Relaxed structures: Fm-3m Li2Se(110) on F-43m ScNiSb(110)

3 cells of Li2Se(110) on 3 of ScNiSb(110), with [1-1-2] along [1-1-2]; the film is strained by +1.9% and +1.9% in the plane and −0.7% along its normal. The learned potential PET-MAD placed the film on the substrate, for up to three pairs of terminations. DFT then relaxed up to 6 Å on each side of the interface, with the rest of the substrate held and the rest of the film rigid, and the same atoms of each slab alone.

The interface (54 Li, 33 Ni, 33 Sb, 33 Sc and 27 Se atoms), relaxed in r2SCAN+rVV10:
180
Lattice="4.2891 6.0657 0 -8.5783 6.0657 0 0 0 53.76" pbc="T T F"
Sb 0 3.015 6.626
Sb -4.289 9.081 6.626
Sb 0 9.081 6.626
Sc -4.288 6.031 6.828
Sc 0.001 6.031 6.828
Sc -4.288 12.096 6.828
Ni -2.145 4.454 6.928
Ni 2.144 4.454 6.928
Ni -2.145 10.52 6.928
Ni 0 1.508 8.923
Sc -2.142 3.027 8.878
Sb -6.434 6.076 8.908
Sb -2.145 6.076 8.908
Sb 2.144 6.076 8.908
Ni -4.289 7.574 8.923
Ni 0 7.574 8.923
Sc -6.431 9.093 8.878
Sc -2.142 9.093 8.878
Sc 0.002 0.001 11.043
Sb -4.29 3.034 11.041
Sb -0.001 3.034 11.041
Ni -2.145 4.547 11.043
Ni 2.144 4.547 11.043
Sc -4.287 6.067 11.043
Sc 0.002 6.067 11.043
Sb -4.29 9.1 11.041
Ni -2.145 10.612 11.043
Ni 0 1.516 13.169
Sc -2.145 3.033 13.169
Sc 2.145 3.033 13.169
Sb -6.434 6.066 13.169
Sb -2.145 6.066 13.169
Sb 2.145 6.066 13.169
Ni -4.289 7.582 13.169
Ni 0 7.582 13.169
Sc -2.145 9.099 13.169
Sc 0 0 15.313
Sb -4.289 3.033 15.313
Sb 0 3.033 15.313
Ni -6.434 4.549 15.313
Ni -2.145 4.549 15.313
Ni 2.145 4.549 15.313
Sc -4.289 6.066 15.313
Sc 0 6.066 15.313
Sb -4.289 9.099 15.313
Ni 0 1.516 17.458
Sc -2.145 3.033 17.458
Sc 2.145 3.033 17.458
Sb -6.434 6.066 17.458
Sb -2.145 6.066 17.458
Sb 2.145 6.066 17.458
Ni -4.289 7.582 17.458
Ni 0 7.582 17.458
Sc -2.145 9.099 17.458
Sc 0 0 19.603
Sb -4.289 3.033 19.603
Sb 0 3.033 19.603
Ni -6.434 4.549 19.603
Ni -2.145 4.549 19.603
Ni 2.145 4.549 19.603
Sc -4.289 6.066 19.603
Sc 0 6.066 19.603
Sb -4.289 9.099 19.603
Ni 0 1.516 21.747
Sc -2.145 3.033 21.747
Sc 2.145 3.033 21.747
Sb -6.434 6.066 21.747
Sb -2.145 6.066 21.747
Sb 2.145 6.066 21.747
Ni -4.289 7.582 21.747
Ni 0 7.582 21.747
Sc -2.145 9.099 21.747
Sb 0.002 3.033 23.876
Ni -2.14 4.55 23.868
Ni 2.159 4.554 23.871
Sc -4.302 6.039 23.889
Sc 0.015 6.067 23.879
Sb -4.271 9.079 23.875
Sb -0.02 9.095 23.882
Ni -2.153 10.611 23.921
Sc -4.282 12.121 23.91
Sc -6.387 9.056 25.945
Sc -2.175 3.034 25.995
Sb -2.11 6.086 25.988
Sb 2.138 6.077 26.033
Ni -4.29 7.511 26
Ni 0.005 7.586 26.004
Ni 0.009 1.496 26.052
Sb -6.447 6.033 26.119
Sc -2.172 9.101 26.103
Sb 0.046 3.265 27.896
Ni -2.086 4.571 28.04
Sb -4.232 3.069 28.147
Ni 2.133 4.613 28.106
Sc -4.191 6.052 28.129
Sb -4.422 9.026 28.138
Sc 4.232 6.086 28.227
Sc 0.036 6.176 28.233
Ni -2.208 10.597 28.32
Li -2.18 3.049 30.211
Se -1.937 5.958 30.167
Li 1.109 3.811 30.423
Se -0.066 1.531 30.649
Li -6.411 6.472 30.621
Li -3.656 7.878 30.604
Li -0.961 8.519 30.555
Li 3.393 5.177 30.728
Se -2.791 10.23 30.799
Li -2.964 5.304 32.462
Li -0.089 6.267 32.461
Se -3.633 2.749 32.559
Li -1.566 1.201 32.68
Li 1.359 2.198 32.738
Se 1.992 4.72 32.699
Se -4.983 6.963 32.665
Li -5.652 4.431 32.77
Li -4.333 9.463 32.764
Se -1.502 5.799 34.649
Li -2.232 3.29 34.685
Li -3.581 7.347 34.742
Li -0.756 8.303 34.684
Se -0.093 1.744 34.758
Li 0.594 4.277 34.761
Li 3.514 5.303 34.769
Li -6.493 6.346 34.758
Se -2.882 9.888 34.779
Li -1.493 1.258 36.828
Li 1.373 2.272 36.827
Se -3.634 2.776 36.827
Li -5.776 4.294 36.827
Se 2.085 4.798 36.827
Li -2.922 5.302 36.828
Li -0.057 6.315 36.827
Se -5.064 6.82 36.827
Li -4.352 9.346 36.828
Se -0.06 1.765 38.918
Li -2.202 3.283 38.918
Li 0.652 4.291 38.918
Li 3.517 5.304 38.918
Se -1.49 5.809 38.918
Li -6.497 6.313 38.918
Li -3.631 7.327 38.918
Li -0.778 8.335 38.918
Se -2.919 9.853 38.918
Li -1.493 1.258 41.009
Li 1.373 2.272 41.009
Se -3.634 2.776 41.009
Li -5.776 4.294 41.009
Se 2.085 4.798 41.009
Li -2.922 5.302 41.009
Li -0.057 6.315 41.009
Se -5.064 6.82 41.009
Li -4.352 9.346 41.009
Se -0.06 1.764 43.07
Li -2.193 3.284 43.086
Li 0.645 4.288 43.087
Li 3.526 5.305 43.086
Se -1.49 5.807 43.07
Li -6.503 6.31 43.087
Li -3.623 7.327 43.086
Li -0.784 8.332 43.087
Se -2.92 9.851 43.07
Li -1.482 1.259 45.165
Li 1.353 2.263 45.167
Se -3.635 2.773 45.21
Li -5.795 4.285 45.167
Se 2.084 4.795 45.21
Li -2.912 5.303 45.165
Li -0.076 6.307 45.167
Se -5.065 6.817 45.21
Li -4.342 9.347 45.165
Li -2.035 3.34 47.118
Li 0.477 4.226 47.113
Li 3.684 5.362 47.118
Li -6.672 6.248 47.113
Li -3.464 7.384 47.118
Li -0.953 8.27 47.113
Se -0.062 1.76 47.22
Se -1.492 5.804 47.22
Se -2.921 9.848 47.22

The strained slab of Fm-3m Li2Se(110) alone (54 Li and 27 Se atoms), relaxed in r2SCAN+rVV10:
81
Lattice="4.2891 6.0657 0 -8.5783 6.0657 0 0 0 30.24" pbc="T T F"
Se -0.04 1.71 6.818
Se -1.47 5.754 6.818
Se -2.899 9.798 6.818
Li -2.014 3.29 6.919
Li 0.498 4.176 6.926
Li 3.705 5.312 6.919
Li -6.651 6.198 6.926
Li -3.443 7.334 6.919
Li -0.932 8.22 6.926
Se -3.613 2.723 8.828
Se 2.106 4.745 8.828
Se -5.043 6.767 8.828
Li -1.458 1.21 8.873
Li 1.379 2.214 8.871
Li -5.77 4.236 8.871
Li -2.888 5.254 8.873
Li -0.051 6.258 8.871
Li -4.317 9.298 8.873
Se -0.039 1.714 10.968
Li -2.174 3.234 10.952
Li 0.665 4.236 10.952
Li 3.545 5.256 10.952
Se -1.469 5.758 10.968
Li -6.483 6.258 10.952
Li -3.604 7.278 10.952
Li -0.764 8.28 10.952
Se -2.898 9.801 10.968
Li -1.472 1.208 13.029
Li 1.394 2.222 13.029
Se -3.613 2.726 13.029
Li -5.755 4.244 13.029
Se 2.106 4.748 13.029
Li -2.901 5.252 13.029
Li -0.036 6.265 13.029
Se -5.043 6.77 13.029
Li -4.331 9.296 13.029
Se -0.039 1.715 15.12
Li -2.181 3.233 15.12
Li 0.673 4.241 15.12
Li 3.538 5.254 15.12
Se -1.469 5.759 15.12
Li -6.476 6.263 15.12
Li -3.61 7.277 15.12
Li -0.757 8.285 15.12
Se -2.898 9.803 15.12
Li -1.472 1.208 17.211
Li 1.394 2.222 17.211
Se -3.613 2.726 17.211
Li -5.755 4.244 17.211
Se 2.106 4.748 17.211
Li -2.901 5.252 17.211
Li -0.036 6.265 17.211
Se -5.043 6.77 17.211
Li -4.331 9.296 17.211
Se -0.039 1.714 19.272
Li -2.172 3.234 19.288
Li 0.666 4.238 19.289
Li 3.547 5.255 19.288
Se -1.469 5.757 19.272
Li -6.482 6.26 19.289
Li -3.602 7.277 19.288
Li -0.763 8.282 19.289
Se -2.899 9.801 19.272
Li -1.462 1.209 21.367
Li 1.374 2.213 21.369
Se -3.614 2.723 21.412
Li -5.774 4.235 21.369
Se 2.105 4.745 21.412
Li -2.891 5.253 21.367
Li -0.055 6.257 21.369
Se -5.044 6.767 21.412
Li -4.321 9.297 21.367
Li -2.014 3.29 23.32
Li 0.498 4.176 23.315
Li 3.705 5.312 23.32
Li -6.651 6.198 23.315
Li -3.443 7.334 23.32
Li -0.932 8.22 23.315
Se -0.041 1.71 23.422
Se -1.471 5.754 23.422
Se -2.9 9.798 23.422
